Relaxed crystal structures

Ge2IrO6 (P42/mnm), relaxed in r2SCAN:
{"group": "P4_2/mnm", "cell": {"a": 4.446, "c": 8.944}, "sites": [["Ge", "4e", 0, 0, 0.3329], ["Ir", "2a", 0, 0, 0], ["O", "4f", 0.3122, 0.3122, 0], ["O", "8j", 0.3023, 0.3023, 0.3258]]}

Sn2IrO6 (P42/mnm), relaxed in r2SCAN:
{"group": "P4_2/mnm", "cell": {"a": 4.673, "c": 9.634}, "sites": [["Sn", "4e", 0, 0, 0.3335], ["Ir", "2a", 0, 0, 0], ["O", "4f", 0.299, 0.299, 0], ["O", "8j", 0.3102, 0.3102, 0.3363]]}

Sn2IrO6 (P42/mnm), relaxed in HSE06:
{"group": "P4_2/mnm", "cell": {"a": 4.662, "c": 9.582}, "sites": [["Sn", "4e", 0, 0, 0.3334], ["Ir", "2a", 0, 0, 0], ["O", "4f", 0.2985, 0.2985, 0], ["O", "8j", 0.3103, 0.3103, 0.3366]]}

Ir2TeO6 (P42/mnm), relaxed in r2SCAN:
{"group": "P4_2/mnm", "cell": {"a": 4.626, "c": 9.651}, "sites": [["Ir", "4e", 0, 0, 0.3323], ["Te", "2a", 0, 0, 0], ["O", "4f", 0.3156, 0.3156, 0], ["O", "8j", 0.3046, 0.3046, 0.3295]]}

CdIr2O4 (Fd-3m), relaxed in r2SCAN:
{"group": "Fd-3m", "origin": 2, "cell": {"a": 8.904}, "sites": [["Cd", "8a", 0.125, 0.125, 0.125], ["Ir", "16d", 0.5, 0.5, 0.5], ["O", "32e", 0.269, 0.269, 0.269]]}

CdSnIrO6 (P312), relaxed in r2SCAN:
{"group": "P312", "cell": {"a": 5.289, "c": 4.716}, "sites": [["Cd", "1a", 0, 0, 0], ["Sn", "1d", "1/3", "2/3", 0.5], ["Ir", "1f", "2/3", "1/3", 0.5], ["O", "6l", 0.3734, 0.0187, 0.2738]]}

Sn7Ir3O20 (Cmmm), relaxed in r2SCAN:
{"group": "Cmmm", "cell": {"a": 6.624, "b": 6.617, "c": 16.052}, "sites": [["Ir", "2a", 0, 0, 0], ["Ir", "4l", 0, 0.5, 0.2998], ["Sn", "4l", 0, 0.5, 0.0998], ["Sn", "4k", 0, 0, 0.1999], ["Sn", "4k", 0, 0, 0.3991], ["Sn", "2c", 0.5, 0, 0.5], ["O", "4g", 0.2989, 0, 0], ["O", "8o", 0.3102, 0, 0.2017], ["O", "8o", 0.3092, 0, 0.398], ["O", "8n", 0, 0.1899, 0.0981], ["O", "8n", 0, 0.2011, 0.2995], ["O", "4j", 0, 0.1922, 0.5]]}
